Relaxed surfaces of BaAs2O6 (P-31m)

Miller indices refer to the conventional cell with roughly a = 4.9 Å, c = 5.8 Å. A slab's termination, or an adsorbate's site, needn't be the most stable one. Unless it was free, the lattice is the bulk crystal's, which may come from another functional.

A (10-11) slab (6 As, 3 Ba and 18 O atoms), relaxed in r2SCAN:
27
Lattice="4.898 0 0 2.449 7.2419 0 0 0 24.8916" pbc="T T F"
O 2.735 3.209 7.851
O 3.977 0.801 8.07
O 1.56 0.222 8.695
As 2.532 1.767 8.675
Ba 4.819 4.788 8.913
O 0.962 2.368 9.489
As 4.938 0.789 9.6
O 6.827 6.316 10.057
O 3.463 1.782 10.174
O 0.593 0.695 11.358
O 3.963 5.344 11.425
As 2.452 6.296 11.862
O 6.398 4.772 12.22
Ba 2.449 2.273 12.446
O 5.847 7.015 12.671
As 4.895 5.492 13.029
O 4.305 3.851 13.533
O 3.384 6.443 13.467
O 1.435 2.764 14.717
O 5.418 5.472 14.835
As 4.857 3.757 15.291
O 3.936 2.178 15.402
Ba 2.528 7 15.978
As 2.366 2.779 16.217
O 3.338 4.324 16.197
O 5.819 3.745 16.822
O 2.163 1.337 17.041

A (11-22) slab (12 As, 6 Ba and 36 O atoms), relaxed in r2SCAN:
54
Lattice="7.6448 0 0 0 8.4835 0 0 0 25.6903" pbc="T T F"
O 4.394 0 7.748
O 2.249 2.268 7.932
O 2.249 6.215 7.932
Ba 0.013 0 8.209
O 5.022 2.456 8.265
O 5.022 6.027 8.265
As 3.537 1.404 8.536
As 3.537 7.079 8.536
O 2.473 0 9.144
O 6.535 4.242 9.672
Ba 1.56 4.242 9.796
O 6.798 1.621 10.038
As 5.403 2.838 10.007
As 5.403 5.645 10.007
O 6.798 6.863 10.038
O 3.931 1.721 10.231
O 3.931 6.762 10.231
O 4.253 4.242 10.292
O 0.486 0 11.652
O 5.653 2.642 11.819
O 5.653 5.841 11.819
As 6.986 1.412 11.901
As 6.986 7.071 11.901
Ba 3.126 0 12.044
O 0.736 2.608 11.954
O 0.736 5.875 11.954
O 5.819 0 12.106
O 2.026 4.242 13.584
Ba 4.719 4.242 13.646
O 7.109 1.634 13.736
O 7.109 6.85 13.736
As 0.859 2.83 13.789
As 0.859 5.654 13.789
O 2.192 1.599 13.872
O 2.192 6.884 13.872
O 7.359 4.242 14.038
O 3.593 0 15.398
O 3.914 2.521 15.459
O 3.914 5.963 15.459
As 2.442 1.404 15.684
O 1.047 2.621 15.652
O 1.047 5.863 15.652
As 2.442 7.08 15.684
Ba 6.285 0 15.895
O 1.31 0 16.018
O 5.372 4.242 16.547
As 4.308 2.837 17.154
As 4.308 5.646 17.154
O 2.823 1.786 17.425
O 2.823 6.698 17.425
Ba 0.187 4.242 17.481
O 5.596 1.974 17.759
O 5.596 6.51 17.759
O 3.451 4.242 17.942

A (20-21) slab (12 As, 6 Ba and 36 O atoms), relaxed in r2SCAN:
54
Lattice="4.898 0 0 2.449 12.4822 0 0 0 27.5772" pbc="T T F"
O 1.058 0.914 7.55
O 2.646 9.237 8.133
O 3.772 2.79 8.223
As 4.88 1.629 8.56
Ba 4.592 11.018 8.62
O 3.877 7.008 9.057
As 2.436 8.117 9.359
O 4.238 0.229 9.495
O 1.47 6.646 9.781
O 5.756 8.928 9.933
O 0.677 2.174 10.124
Ba 2.644 4.179 10.355
As 4.857 7.45 10.512
O 3.364 8.562 10.798
O 3.963 12.185 10.963
As 4.913 0.752 11.158
O 4.335 5.926 11.406
O 3.429 1.715 11.652
O 6.426 11.901 11.957
O 5.449 7.83 12.211
As 2.472 0.319 12.449
O 0.976 1.351 12.568
O 1.511 5.323 12.933
Ba 2.382 9.574 12.973
As 4.905 6.359 13.139
O 4.352 11.365 13.45
O 3.397 7.259 13.721
O 3.95 4.977 13.856
O 2.995 0.872 14.127
As 2.441 5.878 14.438
Ba 4.965 2.663 14.604
O 5.836 6.913 14.644
O 6.371 10.886 15.009
As 4.875 11.918 15.128
O 1.898 4.406 15.366
O 0.92 0.336 15.62
O 3.918 10.522 15.925
O 3.012 6.311 16.172
As 2.433 11.485 16.419
O 3.383 0.052 16.614
O 3.983 3.674 16.78
As 2.49 4.787 17.066
Ba 4.703 8.058 17.222
O 6.67 10.063 17.453
O 1.591 3.309 17.644
O 5.877 5.591 17.796
O 3.109 12.008 18.083
As 4.911 4.12 18.219
O 3.47 5.228 18.52
Ba 2.755 1.219 18.957
As 2.467 10.608 19.017
O 4.701 3 19.444
O 3.575 9.446 19.355
O 6.289 11.323 20.027

A (2-1-12) slab (12 As, 6 Ba and 36 O atoms), relaxed in r2SCAN:
54
Lattice="7.6448 0 0 0 8.4835 0 0 0 27.3869" pbc="T T F"
O 0.627 0 8.128
O 2.399 1.955 8.677
O 2.399 6.529 8.677
Ba 4.457 0 9.121
As 0.95 1.365 9.296
As 0.95 7.119 9.296
O 6.796 1.633 9.427
O 6.796 6.851 9.427
O 6.385 4.242 9.717
O 1.403 0 10.397
Ba 3.062 4.242 10.42
O 0.912 2.641 10.625
O 0.912 5.842 10.625
As 6.745 2.846 10.856
As 6.745 5.637 10.856
O 4.978 2.518 11.235
O 4.978 5.966 11.235
O 4.769 0 11.661
O 7.006 4.242 11.981
O 6.917 1.658 12.277
O 6.917 6.826 12.277
As 5.185 1.406 12.77
As 5.185 7.077 12.77
Ba 1.245 0 12.981
O 3.438 1.608 13.258
O 3.438 6.876 13.258
O 3.18 4.242 13.509
O 5.633 0 13.878
O 5.376 2.634 14.129
O 5.376 5.849 14.129
Ba 7.568 4.242 14.406
As 3.628 2.835 14.617
As 3.628 5.648 14.617
O 1.896 2.584 15.11
O 1.896 5.9 15.11
O 1.807 0 15.406
O 4.044 4.242 15.726
O 3.835 1.724 16.152
O 3.835 6.76 16.152
As 2.068 1.396 16.531
As 2.068 7.088 16.531
O 0.256 1.601 16.761
O 0.256 6.883 16.761
Ba 5.751 0 16.967
O 7.41 4.242 16.99
O 2.428 0 17.67
O 2.017 2.609 17.96
O 2.017 5.875 17.96
As 0.218 2.877 18.091
As 0.218 5.607 18.091
Ba 4.356 4.242 18.266
O 6.414 2.287 18.71
O 6.414 6.197 18.71
O 0.541 4.242 19.259
